Relaxed structures from a DFT study of the Σ5 (790)/(11 -3 0)[001] asymmetric tilt grain boundary in bcc W

They can include metastable forms and reference structures, such as a clean host or a free molecule. Learned potentials proposed many of the starting structures, and made any amorphous part.

One form of the boundary (W106), relaxed in r2SCAN:
106
Lattice="3.169 0 0.0009 1.5845 18.066 0.0013 -0.5943 -4.9858 30.1053" pbc="T T T"
W 3.964 16.947 0.128
W 2.382 14.716 0.4
W 3.964 12.504 0.68
W 2.377 10.288 0.968
W 0.789 8.059 1.249
W 2.376 5.838 1.553
W 0.788 3.627 1.84
W 2.371 1.402 2.077
W 2.376 17.222 2.343
W 3.969 14.985 2.621
W 2.386 12.769 2.92
W 3.964 10.572 3.199
W 2.377 8.357 3.445
W 0.795 6.109 3.777
W 2.369 3.913 4.101
W 0.769 1.683 4.279
W 2.386 -0.588 4.519
W 2.394 15.242 4.838
W 3.983 13.028 5.156
W 2.373 10.859 5.47
W 0.779 8.648 5.616
W 2.435 6.409 5.967
W 2.302 1.932 6.427
W 0.719 4.199 6.505
W 0.851 -0.39 6.685
W 3.993 15.495 7.08
W 2.476 13.294 7.342
W 2.263 8.779 7.728
W 3.903 11.083 7.903
W 0.574 1.457 8.52
W 1.934 6.147 8.473
W 2.167 16.541 9.137
W 2.129 3.428 9.367
W 3.706 8.253 9.735
W 1.888 13.256 9.829
W 2.128 0.317 10.343
W 0.48 5.263 10.529
W 2.095 10.298 10.577
W 3.657 15.288 10.968
W 0.527 2.266 11.424
W 2.085 7.204 11.621
W 3.614 12.217 11.727
W 0.515 -0.824 12.218
W 2.101 4.178 12.479
W 3.666 9.2 12.626
W 2.063 14.188 12.91
W 2.103 1.126 13.339
W 0.502 6.116 13.557
W 2.07 11.135 13.698
W 2.087 -1.94 14.093
W 0.511 3.061 14.444
W 2.079 8.083 14.595
W 3.648 13.074 14.83
W 0.52 0.008 15.276
W 2.089 4.999 15.51
W 3.657 10.02 15.662
W 2.081 15.021 16.012
W 2.098 1.947 16.407
W 3.666 6.966 16.548
W 2.065 11.956 16.766
W 2.105 -1.106 17.196
W 0.502 3.881 17.48
W 2.067 8.903 17.627
W 3.653 13.906 17.888
W 0.554 0.864 18.379
W 2.083 5.878 18.485
W 3.641 10.815 18.682
W 0.511 -2.206 19.138
W 2.073 2.784 19.528
W 3.688 7.818 19.577
W 2.04 12.765 19.763
W 2.28 -0.174 20.277
W 0.462 4.829 20.371
W 2.039 9.654 20.739
W 2.001 -3.46 20.969
W 2.234 6.935 21.633
W 3.594 11.624 21.586
W 0.265 1.999 22.202
W 1.905 4.302 22.377
W 1.692 -0.212 22.764
W 0.175 -2.413 23.026
W 3.317 13.472 23.421
W 3.449 8.883 23.601
W 1.866 11.15 23.679
W 1.733 6.673 24.138
W 3.389 4.434 24.49
W 1.795 2.223 24.636
W 0.185 0.054 24.949
W 1.774 -2.16 25.268
W 1.782 13.669 25.587
W 3.399 11.399 25.827
W 1.799 9.168 26.005
W 3.373 6.973 26.328
W 1.791 4.724 26.66
W 0.204 2.509 26.907
W 1.782 0.313 27.186
W 0.199 -1.903 27.485
W 1.792 -4.14 27.763
W 1.797 11.68 28.028
W 3.38 9.455 28.265
W 1.792 7.244 28.553
W 3.379 5.023 28.857
W 1.791 2.793 29.137
W 0.204 0.578 29.426
W 1.786 -1.634 29.706
W 0.204 -3.865 29.978

One form of the boundary (W107), relaxed in r2SCAN:
107
Lattice="3.169 0 0.0012 1.5845 18.066 -0.0023 -1.0237 -6.614 30.4184" pbc="T T T"
W 1.586 7.926 0.148
W 3.168 5.713 0.45
W 1.583 3.481 0.721
W 3.167 1.253 0.981
W 3.17 17.098 1.246
W 1.59 14.864 1.484
W 3.17 12.633 1.774
W 1.58 10.406 2.082
W 3.159 8.195 2.395
W 1.581 5.986 2.686
W 3.169 3.764 2.931
W 1.593 1.526 3.206
W 0.015 -0.683 3.467
W 3.185 15.154 3.674
W 1.575 12.905 3.964
W 3.15 10.684 4.31
W 1.56 8.456 4.628
W 3.164 6.268 4.956
W 1.593 4.03 5.127
W 3.142 1.788 5.392
W 1.623 -0.407 5.78
W 1.641 15.448 5.823
W 3.107 13.155 6.144
W 1.559 10.964 6.565
W 3.076 8.75 6.801
W 3.226 4.284 7.25
W 1.618 6.55 7.379
W 1.443 1.787 7.595
W 3.354 15.184 7.918
W 3.419 12.198 8.586
W 0.232 -0.783 8.715
W 1.791 3.878 9.293
W 3.659 8.937 9.27
W 1.831 14.092 9.743
W 1.914 1.02 10.012
W 3.434 5.959 10.07
W 1.891 10.972 10.396
W 1.857 -1.986 10.799
W 0.28 2.928 11.202
W 1.921 7.892 11.188
W 3.45 12.956 11.617
W 0.284 -0.099 11.934
W 1.864 4.912 12.175
W 3.479 9.876 12.34
W 1.862 14.914 12.722
W 1.869 1.842 13.098
W 3.458 6.836 13.199
W 1.877 11.824 13.487
W 1.868 -1.211 13.865
W 0.281 3.798 14.163
W 1.885 8.765 14.286
W 3.457 13.785 14.639
W 0.275 0.731 15.007
W 1.871 5.724 15.209
W 3.467 10.716 15.41
W 0.284 -2.338 15.779
W 1.857 2.682 16.132
W 3.46 7.65 16.255
W 1.874 12.658 16.553
W 1.865 -0.377 16.931
W 0.283 4.611 17.219
W 1.872 9.605 17.32
W 1.879 -3.467 17.695
W 0.263 1.571 18.077
W 1.877 6.535 18.243
W 3.458 11.546 18.484
W 0.292 -1.509 18.801
W 1.82 3.555 19.23
W 3.462 8.52 19.215
W 1.885 13.433 19.618
W 1.85 0.475 20.022
W 0.308 5.488 20.348
W 1.827 10.427 20.406
W 1.91 -2.644 20.675
W 0.083 2.51 21.148
W 1.951 7.569 21.125
W 3.509 12.23 21.703
W 0.323 -0.751 21.832
W 0.388 -3.737 22.5
W 2.299 9.66 22.823
W 2.123 4.897 23.039
W 0.516 7.163 23.168
W 0.665 2.697 23.616
W 2.183 0.484 23.853
W 0.635 -1.707 24.273
W 2.1 -4.001 24.595
W 2.119 11.855 24.638
W 0.6 9.659 25.026
W 2.149 7.417 25.291
W 0.578 5.179 25.462
W 2.182 2.991 25.789
W 0.592 0.764 26.108
W 2.166 -1.458 26.453
W 0.556 -3.707 26.744
W 3.726 12.131 26.951
W 2.149 9.921 27.212
W 0.573 7.683 27.486
W 2.161 5.461 27.731
W 0.583 3.252 28.023
W 2.162 1.041 28.335
W 0.571 -1.185 28.643
W 2.152 -3.417 28.934
W 0.572 -5.651 29.172
W 0.575 10.194 29.437
W 2.158 7.966 29.697
W 0.574 5.734 29.967
W 2.155 3.521 30.27

One form of the boundary (W107), relaxed in r2SCAN:
107
Lattice="3.169 0 -0.0026 1.5845 18.066 0.0107 -0.9652 -6.8361 30.3997" pbc="T T T"
W 2.374 16.947 0.143
W 3.95 14.717 0.446
W 2.366 12.486 0.717
W 3.953 10.273 0.993
W 2.379 8.076 1.26
W 0.806 5.861 1.497
W 2.393 3.625 1.771
W 0.797 1.387 2.057
W 3.954 17.234 2.356
W 2.36 14.994 2.653
W 3.941 12.772 2.942
W 2.355 10.54 3.236
W 0.797 8.365 3.537
W 2.407 6.146 3.702
W 0.807 3.884 3.949
W 2.389 1.658 4.267
W 0.784 -0.576 4.559
W 3.884 15.268 4.874
W 2.359 13.052 5.156
W 3.872 10.849 5.419
W 0.879 6.406 5.845
W 2.421 8.657 5.982
W 2.355 4.087 6.122
W 0.83 1.904 6.524
W 2.429 -0.278 6.729
W 4.191 14.096 7.214
W 2.604 6.003 7.939
W 1.325 10.897 7.897
W 2.621 16.036 8.264
W 2.618 3.046 8.574
W 1.077 8.019 8.726
W 2.693 12.929 9.039
W 2.712 -0.077 9.357
W 1.056 4.915 9.768
W 2.729 9.904 9.863
W 4.255 14.932 10.191
W 1.083 1.865 10.49
W 2.665 6.911 10.805
W 1.12 11.877 10.997
W 1.083 -1.189 11.305
W 2.661 3.809 11.66
W 1.095 8.842 11.843
W 2.682 13.82 12.12
W 2.668 0.757 12.432
W 1.084 5.78 12.725
W 2.689 10.776 12.951
W 2.671 -2.3 13.247
W 1.083 2.691 13.558
W 2.677 7.726 13.813
W 1.098 12.718 14.074
W 1.087 -0.363 14.375
W 2.671 4.645 14.662
W 1.096 9.674 14.904
W 1.09 -3.408 15.202
W 2.668 1.576 15.5
W 1.093 6.605 15.741
W 2.677 11.613 16.028
W 2.666 -1.468 16.329
W 1.086 3.524 16.59
W 2.68 8.559 16.846
W 1.093 13.55 17.156
W 1.074 0.474 17.452
W 2.679 5.471 17.679
W 1.096 10.493 17.971
W 1.082 -2.57 18.284
W 2.669 2.408 18.561
W 1.102 7.441 18.744
W 2.681 12.439 19.098
W 2.644 -0.627 19.407
W 1.099 4.339 19.598
W 2.681 9.385 19.913
W -0.491 -3.682 20.212
W 1.034 1.346 20.541
W 2.708 6.335 20.635
W 1.052 11.327 21.047
W 1.071 -1.679 21.364
W 2.687 3.231 21.677
W 1.146 8.204 21.829
W 1.142 -4.786 22.14
W 2.438 0.353 22.506
W 1.16 5.247 22.465
W -0.428 -2.846 23.189
W 1.335 11.528 23.674
W 2.933 9.346 23.88
W 1.409 7.163 24.282
W 1.342 2.593 24.421
W 2.885 4.844 24.559
W -0.108 0.402 24.984
W 1.405 -1.802 25.247
W -0.12 -4.018 25.529
W 2.98 11.826 25.845
W 1.375 9.592 26.136
W 2.957 7.366 26.454
W 1.356 5.104 26.701
W 2.966 2.885 26.867
W 1.408 0.71 27.168
W -0.177 -1.522 27.461
W 1.403 -3.744 27.75
W -0.19 -5.984 28.048
W 2.966 9.864 28.346
W 1.371 7.625 28.632
W 2.958 5.389 28.906
W 1.385 3.174 29.144
W -0.189 0.977 29.411
W 1.398 -1.236 29.686
W -0.187 -3.467 29.958
W 1.39 -5.697 30.261

One form of the boundary (W212), relaxed in r2SCAN:
212
Lattice="6.338 0 0.003 1.5845 18.066 -0.0027 2.3364 7.0261 30.1828" pbc="T T T"
W 3.963 16.955 0.136
W 7.131 16.959 0.137
W 2.387 14.723 0.407
W 5.555 14.722 0.405
W 3.964 12.49 0.704
W 7.133 12.489 0.707
W 2.374 10.273 0.994
W 5.545 10.279 0.994
W 0.788 8.071 1.25
W 3.96 8.071 1.25
W 5.54 5.85 1.514
W 2.372 5.851 1.52
W 0.784 3.609 1.794
W 3.954 3.613 1.798
W 2.372 1.38 2.087
W 5.541 1.384 2.09
W 2.382 17.24 2.358
W 5.551 17.238 2.356
W 3.967 15.017 2.595
W 7.138 15.019 2.593
W 2.377 12.761 2.92
W 5.544 12.765 2.924
W 3.961 10.57 3.257
W 7.134 10.563 3.279
W 2.367 8.352 3.491
W 5.569 8.357 3.476
W 0.751 6.098 3.717
W 3.957 6.113 3.729
W 2.361 3.865 3.991
W 5.532 3.88 4.005
W 0.778 1.631 4.31
W 3.948 1.629 4.309
W 3.979 17.525 4.62
W 7.148 17.528 4.619
W 2.408 15.303 4.754
W 5.578 15.309 4.754
W 3.899 13.061 5.1
W 7.08 13.081 5.099
W 4.055 8.619 5.589
W 7.1 8.588 5.734
W 2.446 10.829 5.66
W 5.638 10.873 5.669
W 2.252 6.287 5.852
W 5.461 6.374 6.039
W 0.778 4.096 6.187
W 3.955 4.095 6.173
W 2.289 1.903 6.494
W 5.456 1.905 6.498
W 4.111 15.416 6.856
W 7.282 15.44 6.857
W 2.472 17.737 7.03
W 5.64 17.737 7.035
W 2.7 8.109 7.626
W 4.484 12.773 7.579
W 7.668 12.788 7.576
W 2.673 5.04 8.223
W 5.819 4.919 8.286
W 4.441 9.98 8.353
W 7.416 10.043 8.369
W 2.702 14.86 8.86
W 5.869 14.858 8.851
W 4.542 19.779 8.954
W 7.723 19.763 8.955
W 4.354 6.901 9.297
W 7.409 6.896 9.271
W 2.796 11.808 9.566
W 5.956 11.859 9.591
W 4.311 16.883 9.715
W 7.482 16.888 9.717
W 1.189 3.759 10.058
W 4.339 3.759 10.073
W 2.746 8.813 10.428
W 5.915 8.821 10.369
W 4.335 13.771 10.71
W 7.507 13.776 10.709
W 2.81 18.779 10.887
W 5.974 18.782 10.887
W 5.917 5.741 11.23
W 2.744 5.751 11.21
W 4.336 10.735 11.501
W 7.507 10.739 11.499
W 2.757 15.767 11.757
W 5.925 15.763 11.753
W 4.365 20.749 12.018
W 7.536 20.742 12.012
W 4.332 7.679 12.325
W 7.501 7.681 12.319
W 2.756 12.677 12.621
W 5.927 12.681 12.627
W 4.348 17.698 12.837
W 7.517 17.698 12.838
W 1.174 4.619 13.135
W 4.346 4.617 13.138
W 5.926 9.614 13.436
W 2.757 9.617 13.452
W 4.346 14.648 13.697
W 7.515 14.646 13.693
W 2.77 19.634 13.966
W 5.938 19.637 13.97
W 2.75 6.558 14.27
W 5.92 6.559 14.279
W 4.345 11.565 14.539
W 7.513 11.567 14.541
W 2.768 16.586 14.808
W 5.936 16.586 14.803
W 5.929 3.511 15.09
W 4.344 21.575 15.093
W 4.337 8.501 15.38
W 7.505 8.5 15.375
W 2.76 13.52 15.642
W 5.929 13.521 15.644
W 4.353 18.528 15.904
W 7.523 18.528 15.913
W 4.335 5.449 16.213
W 7.503 5.452 16.217
W 2.758 10.44 16.49
W 5.927 10.439 16.486
W 4.347 15.473 16.747
W 7.517 15.469 16.731
W 5.927 20.469 17.045
W 9.099 20.467 17.048
W 2.756 7.389 17.345
W 5.926 7.389 17.346
W 4.347 12.405 17.556
W 7.518 12.409 17.561
W 2.772 17.405 17.864
W 5.941 17.408 17.858
W 2.737 4.344 18.171
W 5.909 4.338 18.165
W 4.349 9.323 18.43
W 7.517 9.319 18.426
W 2.766 14.347 18.684
W 5.937 14.352 18.682
W 4.356 19.345 18.953
W 7.529 19.336 18.973
W 4.299 6.304 19.296
W 7.463 6.307 19.296
W 2.766 11.31 19.474
W 5.939 11.315 19.473
W 4.359 16.265 19.813
W 7.527 16.273 19.755
W 5.935 21.328 20.11
W 9.084 21.328 20.125
W 2.791 8.198 20.466
W 5.963 8.204 20.468
W 4.318 13.228 20.592
W 7.477 13.279 20.617
W 2.865 18.19 20.912
W 5.919 18.185 20.886
W 2.55 5.324 21.228
W 5.731 5.307 21.229
W 4.404 10.229 21.332
W 7.572 10.227 21.323
W 2.858 15.044 21.813
W 5.832 15.106 21.83
W 4.455 20.167 21.897
W 7.6 20.046 21.96
W 2.605 12.299 22.607
W 5.789 12.314 22.604
W 7.573 16.977 22.557
W 4.633 7.35 23.148
W 7.801 7.35 23.153
W 2.991 9.646 23.326
W 6.162 9.67 23.327
W 4.817 23.181 23.685
W 7.985 23.184 23.689
W 6.318 20.992 24.01
W 9.495 20.99 23.996
W 4.812 18.712 24.144
W 8.022 18.799 24.331
W 3.173 16.498 24.449
W 4.636 14.214 24.514
W 7.827 14.257 24.523
W 6.218 16.468 24.594
W 3.193 12.005 25.084
W 6.374 12.026 25.083
W 4.696 9.778 25.429
W 7.865 9.783 25.429
W 3.126 7.558 25.564
W 6.294 7.561 25.563
W 6.326 23.458 25.874
W 9.495 23.456 25.873
W 4.742 21.206 26.178
W 7.912 21.221 26.192
W 3.184 18.989 26.463
W 6.316 18.973 26.454
W 4.705 16.729 26.706
W 7.906 16.734 26.692
W 3.139 14.523 26.904
W 6.312 14.516 26.926
W 4.729 12.322 27.259
W 7.897 12.325 27.263
W 3.135 10.067 27.59
W 6.306 10.069 27.588
W 4.722 7.848 27.827
W 7.892 7.847 27.825
W 4.733 23.702 28.093
W 7.902 23.707 28.096
W 6.319 21.473 28.385
W 9.49 21.477 28.389
W 4.734 19.237 28.669
W 7.901 19.235 28.663
W 3.147 17.015 28.93
W 6.313 17.015 28.933
W 4.728 14.808 29.189
W 7.9 14.813 29.189
W 3.14 12.597 29.476
W 6.309 12.597 29.479
W 4.718 10.365 29.778
W 7.887 10.363 29.776
W 3.142 8.127 30.046
W 6.311 8.131 30.047
